Relaxed structures from a DFT study of Na on B's site in free-standing monolayer h-BN

They can include metastable forms and reference structures, such as a clean host or a free molecule. Learned potentials proposed many of the starting structures, and made any amorphous part.

A slab (B80N81Na, net moment 2 μB), relaxed in rev-vdW-DF2:
162
Lattice="22.5838 0 0 -11.2919 19.5581 0 0 0 16" pbc="T T F"
B 10.038 0 6.839
B 12.546 0 6.841
N 10.037 1.449 6.839
N 12.546 1.449 6.841
B 11.292 2.173 6.836
N 8.783 3.622 6.846
N 11.292 3.622 6.833
N 13.801 3.622 6.849
B 10.037 4.346 6.834
B 12.547 4.346 6.836
N 7.528 5.795 6.845
N 10.037 5.795 6.831
N 12.547 5.795 6.832
N 15.056 5.795 6.848
B 8.783 6.519 6.834
B 11.292 6.519 6.829
B 13.801 6.519 6.836
N 3.764 7.969 6.85
N 6.273 7.968 6.838
N 8.783 7.968 6.833
N 11.292 7.968 6.832
N 13.801 7.968 6.833
N 16.31 7.968 6.839
B -5.019 8.693 6.838
B -2.509 8.693 6.845
B 0 8.693 6.85
B 2.509 8.693 6.846
B 5.019 8.693 6.838
B 7.528 8.692 6.835
B 10.037 8.693 6.835
B 12.547 8.693 6.836
B 15.056 8.693 6.835
N -5.019 10.141 6.832
N -2.509 10.142 6.829
N 0 10.142 6.83
N 2.509 10.142 6.831
N 5.019 10.141 6.834
N 7.528 10.141 6.841
N 10.037 10.141 6.848
N 12.547 10.141 6.848
N 15.056 10.141 6.84
B -6.273 10.865 6.839
B -3.764 10.866 6.828
B -1.255 10.866 6.825
B 1.255 10.866 6.826
B 3.764 10.866 6.831
B 6.273 10.865 6.841
N -3.764 12.314 6.83
N -1.255 12.314 6.82
N 1.255 12.315 6.822
N 3.764 12.314 6.833
B -5.018 13.038 6.847
B -2.509 13.039 6.826
B 0 13.039 6.82
B 2.509 13.039 6.829
N -2.509 14.487 6.831
N 0 14.487 6.822
N 2.509 14.487 6.834
B -1.254 15.212 6.826
B 1.254 15.212 6.828
N -1.254 16.66 6.831
N 1.254 16.66 6.833
B -2.509 17.385 6.847
B 0 17.385 6.83
B 2.509 17.385 6.85
N 0 18.834 6.833
B 7.529 0 6.879
B 15.055 0 6.884
N 7.529 1.449 6.878
N 15.055 1.449 6.882
B 6.273 2.173 6.909
B 8.782 2.173 6.852
B 13.801 2.173 6.855
B 16.311 2.173 6.915
N 6.274 3.622 6.89
N 16.31 3.622 6.895
B 5.019 4.346 6.908
B 7.528 4.346 6.857
B 15.056 4.346 6.861
B 17.565 4.346 6.913
N -2.511 5.799 6.917
N 0 5.799 6.938
N 2.51 5.798 6.914
N 5.019 5.795 6.876
N 17.565 5.795 6.879
B -3.765 6.521 6.879
B -1.255 6.521 6.904
B 1.255 6.521 6.903
B 3.765 6.521 6.877
B 6.273 6.519 6.851
B 16.311 6.519 6.853
N -3.764 7.969 6.85
N -1.255 7.97 6.862
N 1.255 7.97 6.862
B 8.783 10.866 6.855
B 11.292 10.866 6.861
B 13.801 10.866 6.854
N -6.273 12.314 6.852
N 6.273 12.314 6.854
N 8.782 12.314 6.882
N 11.292 12.313 6.895
N 13.801 12.314 6.881
B -7.527 13.038 6.882
B 5.018 13.038 6.85
B 7.527 13.038 6.884
B 10.037 13.039 6.915
B 12.546 13.039 6.914
N -7.525 14.485 6.92
N -5.017 14.487 6.864
N 5.017 14.487 6.868
N 7.526 14.485 6.922
B -6.272 15.211 6.907
B -3.763 15.211 6.852
B 3.763 15.211 6.855
B 6.272 15.211 6.91
N -6.27 16.658 6.942
N -3.763 16.66 6.864
N 3.763 16.66 6.868
N 6.27 16.658 6.946
B -5.017 17.384 6.906
B 5.017 17.384 6.911
N -5.015 18.833 6.917
N -2.508 18.834 6.851
N 2.508 18.834 6.854
N 5.015 18.833 6.922
B 5.023 0.001 6.983
B 17.56 0.001 6.988
N 5.021 1.45 6.972
N 17.563 1.45 6.977
B 3.764 2.173 7.022
B 18.82 2.173 7.027
N 3.766 3.623 6.97
N 18.818 3.624 6.975
B -2.512 4.35 6.984
B 0 4.352 7.028
B 2.512 4.35 6.98
N 10.037 14.485 6.978
N 12.547 14.485 6.977
B -8.781 15.207 6.986
B 8.781 15.207 6.988
B 11.292 15.212 7.028
B -7.523 17.383 7.031
B 7.524 17.382 7.035
N 2.516 1.453 7.146
N -1.259 3.635 7.067
N 1.259 3.635 7.065
N -8.773 16.65 7.07
N 8.773 16.65 7.073
N -7.514 18.831 7.067
N 7.514 18.831 7.072
B 2.514 0.001 7.207
B 20.07 0 7.211
N 20.068 1.453 7.15
B -1.257 2.177 7.208
B 1.257 2.177 7.206
N 11.292 16.653 7.152
B -10.035 17.381 7.21
B 10.035 17.381 7.211
N 0 1.569 7.461
N -9.933 18.774 7.462
N 9.933 18.774 7.464
Na 0.002 0.002 9.18

A slab (B80N81Na, charge -1, net moment 1 μB), relaxed in rev-vdW-DF2:
162
Lattice="22.5838 0 0 -11.2919 19.5581 0 0 0 16" pbc="T T F"
N -3.763 7.972 6.825
N -1.255 7.979 6.801
N 1.255 7.979 6.802
N 3.763 7.972 6.829
N 16.314 7.964 6.848
B -5.015 8.691 6.82
B -2.508 8.696 6.794
B 0 8.698 6.783
B 2.508 8.696 6.798
B 5.015 8.691 6.825
B 7.524 8.686 6.841
B 10.036 8.685 6.846
B 12.548 8.685 6.845
B 15.06 8.686 6.838
N -5.017 10.141 6.797
N -2.509 10.148 6.774
N 2.509 10.148 6.778
N 5.017 10.141 6.802
N 7.525 10.135 6.82
N 10.036 10.133 6.827
N 12.548 10.133 6.825
N 15.059 10.135 6.816
N 0 10.15 6.765
B -6.271 10.863 6.809
B -3.763 10.869 6.789
B -1.255 10.871 6.773
B 1.255 10.871 6.775
B 3.763 10.869 6.794
B 6.271 10.863 6.814
B 8.781 10.86 6.825
B 11.292 10.859 6.828
B 13.803 10.86 6.822
N -6.27 12.311 6.822
N -3.763 12.318 6.805
N -1.255 12.321 6.792
N 1.255 12.321 6.795
N 3.763 12.318 6.81
N 6.27 12.311 6.827
N 8.78 12.305 6.839
N 11.292 12.303 6.843
N 13.804 12.305 6.836
B -7.526 13.035 6.849
B -5.019 13.042 6.833
B -2.51 13.044 6.817
B 0 13.045 6.811
B 2.51 13.044 6.82
B 5.019 13.042 6.838
N -2.509 5.807 6.934
N 0 5.816 6.934
N 2.509 5.807 6.935
N 7.523 5.79 6.938
N 10.036 5.789 6.921
N 12.548 5.789 6.92
N 15.06 5.79 6.936
N 17.571 5.793 6.95
B -3.758 6.52 6.898
B -1.253 6.526 6.882
B 1.253 6.526 6.883
B 3.758 6.52 6.901
B 6.265 6.513 6.912
B 8.778 6.512 6.904
B 11.292 6.512 6.898
B 13.806 6.512 6.902
B 16.319 6.513 6.909
N 6.27 7.964 6.852
N 8.78 7.961 6.86
N 11.292 7.96 6.86
N 13.804 7.961 6.858
B 7.526 13.035 6.852
B 10.036 13.032 6.863
B 12.548 13.032 6.862
N -7.522 14.478 6.9
N -5.018 14.489 6.879
N -2.51 14.492 6.859
N 0 14.493 6.851
N 2.51 14.492 6.862
N 5.018 14.489 6.882
N 7.523 14.478 6.902
N 10.034 14.471 6.923
N 12.55 14.471 6.922
B -6.276 15.216 6.925
B -3.767 15.216 6.896
B -1.256 15.217 6.878
B 1.256 15.217 6.879
B 3.767 15.216 6.899
B 6.276 15.216 6.928
N -1.256 16.664 6.925
N 1.256 16.664 6.926
B 0 17.387 6.943
B 7.515 -0.001 7.047
B 10.033 -0.001 6.994
B 12.551 -0.001 6.994
B 15.068 -0.001 7.047
N 10.034 1.447 7.003
N 12.55 1.447 7.003
B 8.772 2.169 7.019
B 11.292 2.169 6.993
B 13.812 2.169 7.019
N 8.778 3.618 6.995
N 11.292 3.618 6.973
N 13.806 3.618 6.995
B 7.517 4.34 6.998
B 10.033 4.34 6.961
B 12.55 4.34 6.961
B 15.067 4.34 6.997
N 5.013 5.793 6.952
B 8.781 15.203 6.958
B 11.292 15.203 6.977
B 13.803 15.203 6.957
N -6.276 16.661 7.004
N -3.767 16.663 6.953
N 3.767 16.663 6.955
N 6.276 16.661 7.005
B -5.027 17.388 7.012
B -2.514 17.387 6.96
B 2.514 17.387 6.961
B 5.027 17.388 7.013
N -2.514 18.835 7
N 0 18.835 6.977
N 2.514 18.835 7.001
N 7.517 1.448 7.06
N 15.067 1.448 7.06
B 6.251 2.169 7.106
B 16.333 2.169 7.106
N 6.265 3.62 7.063
N 16.319 3.62 7.063
B 5.001 4.34 7.059
B 17.582 4.34 7.058
B -2.496 4.355 7.093
B 0 4.367 7.122
B 2.496 4.355 7.094
N -8.773 16.634 7.067
N 8.773 16.635 7.067
N 11.292 16.625 7.112
B -7.54 17.39 7.095
B 7.54 17.391 7.095
N -5.028 18.834 7.076
N 5.028 18.834 7.076
B 4.996 0 7.166
B 17.588 0.001 7.166
N 5 1.451 7.194
N 17.584 1.451 7.193
N 3.755 3.627 7.166
N 18.829 3.628 7.165
N -1.255 3.663 7.216
N 1.255 3.663 7.216
B 10.039 17.371 7.198
B 12.545 17.371 7.2
N -7.541 18.835 7.213
N 7.541 18.836 7.212
B 3.723 2.17 7.288
B 18.86 2.17 7.288
B 2.459 0.007 7.394
B 20.125 0.007 7.392
N 2.482 1.468 7.498
N 20.101 1.468 7.498
N -9.986 18.743 7.458
N 9.987 18.744 7.454
B -1.198 2.24 7.641
B 1.198 2.24 7.641
N 0 1.701 8.113
Na 11.289 19.378 9.235

A slab (B80N81Na, charge -2), relaxed in rev-vdW-DF2:
162
Lattice="22.5838 0 0 -11.2919 19.5581 0 0 0 16" pbc="T T F"
N -2.508 10.141 6.621
N 0.001 10.141 6.6
N 2.51 10.141 6.617
B -3.763 10.866 6.635
B -1.254 10.864 6.592
B 1.255 10.864 6.587
B 3.765 10.866 6.623
N -3.763 12.315 6.621
N -1.254 12.315 6.567
N 1.255 12.314 6.556
N 3.765 12.315 6.594
B -2.51 13.04 6.591
B 0.001 13.039 6.555
B 2.512 13.04 6.567
B 5.023 13.044 6.637
N -2.509 14.488 6.598
N 0 14.488 6.553
N 2.511 14.488 6.564
N 5.02 14.489 6.644
B -1.256 15.213 6.583
B 1.257 15.213 6.564
B 3.77 15.216 6.611
N -1.255 16.661 6.61
N 1.255 16.661 6.587
N 3.766 16.662 6.642
B 0 17.386 6.615
B 2.516 17.386 6.631
B 10.034 -0.001 6.709
B 12.55 -0.001 6.687
N 12.549 1.448 6.732
N -3.762 7.968 6.715
N -1.253 7.968 6.696
N 1.255 7.967 6.701
N 3.764 7.968 6.732
N 16.313 7.967 6.743
B -5.015 8.691 6.707
B -2.506 8.688 6.673
B 0.001 8.687 6.661
B 2.507 8.688 6.68
B 5.016 8.691 6.72
B 15.059 8.695 6.75
N -5.018 10.142 6.672
N 5.019 10.141 6.669
N 7.528 10.144 6.74
N 15.056 10.144 6.743
B -6.273 10.87 6.707
B 6.274 10.869 6.696
N -6.272 12.315 6.715
N 6.274 12.315 6.686
B -5.021 13.044 6.673
N -5.018 14.489 6.696
B -3.769 15.215 6.66
B 6.281 15.22 6.749
N -3.764 16.661 6.699
B -2.514 17.386 6.674
B 5.03 17.388 6.748
N -2.51 18.834 6.723
N 0 18.834 6.658
N 2.51 18.834 6.679
N 10.035 1.448 6.754
N 15.062 1.448 6.82
B 8.773 2.168 6.82
B 11.292 2.17 6.753
B 13.812 2.169 6.783
N 8.78 3.62 6.837
N 11.292 3.621 6.779
N 13.804 3.62 6.804
B 10.033 4.343 6.804
B 12.551 4.343 6.788
B 15.067 4.34 6.841
N 7.525 5.794 6.841
N 10.036 5.795 6.802
N 12.548 5.795 6.79
N 15.059 5.794 6.807
N 17.57 5.791 6.841
B -3.756 6.513 6.802
B -1.251 6.51 6.804
B 1.252 6.51 6.813
B 3.757 6.513 6.829
B 6.264 6.513 6.828
B 8.778 6.518 6.807
B 11.292 6.52 6.791
B 13.807 6.518 6.787
B 16.32 6.513 6.794
N 6.271 7.967 6.764
N 8.782 7.969 6.785
N 11.292 7.97 6.79
N 13.803 7.969 6.772
B 7.525 8.694 6.761
B 10.036 8.698 6.791
B 12.548 8.698 6.787
N 10.038 10.145 6.806
N 12.547 10.145 6.807
B 8.784 10.877 6.787
B 11.292 10.879 6.841
B 13.801 10.877 6.794
N 8.784 12.32 6.822
N 13.8 12.32 6.839
B -7.529 13.049 6.801
B 7.531 13.049 6.77
N 7.526 14.486 6.812
B -6.279 15.22 6.804
N 6.273 16.661 6.809
B -5.028 17.387 6.812
N 5.016 18.833 6.812
B -3.773 19.555 6.823
B 3.774 19.556 6.767
N 7.523 1.447 6.874
B 16.332 2.164 6.934
N 16.314 3.62 6.917
B 7.517 4.34 6.882
B 17.584 4.332 6.947
N -2.509 5.799 6.857
N 0.001 5.797 6.872
N 2.51 5.799 6.879
N 5.015 5.792 6.879
N 11.292 12.319 6.915
B 10.04 13.062 6.933
B 12.544 13.062 6.945
N -7.525 14.485 6.856
N -6.271 16.66 6.872
N -5.015 18.833 6.877
B 6.253 2.164 6.99
N 6.271 3.62 6.968
B -2.498 4.341 7.034
B 5.001 4.333 6.992
B -8.782 15.224 7.032
B 8.782 15.225 6.997
B 7.536 17.39 7.027
B 6.284 19.551 6.998
N 5.016 1.447 7.125
N 17.569 1.447 7.067
N 3.761 3.62 7.125
N 18.822 3.619 7.084
B 0 4.338 7.083
B 2.498 4.341 7.06
N 10.038 14.492 7.064
N 12.546 14.491 7.081
N 8.767 16.641 7.139
B -7.535 17.389 7.082
N 7.503 18.83 7.14
B -6.283 19.551 7.059
B 18.855 2.152 7.244
N -1.265 3.646 7.181
N 1.264 3.646 7.196
B 11.291 15.253 7.241
N -8.767 16.64 7.179
N -7.502 18.83 7.196
B 3.728 2.152 7.29
N 2.518 1.454 7.601
N 20.062 1.453 7.566
B -1.221 2.214 7.649
N 11.289 16.647 7.562
B -9.985 17.394 7.645
B 9.979 17.394 7.623
B 8.761 19.503 7.625
B 1.215 2.215 7.665
B -8.767 19.503 7.663
N -0.006 1.704 8.09
N -9.82 18.701 8.084
N 9.808 18.701 8.061
Na 11.275 19.546 9.447
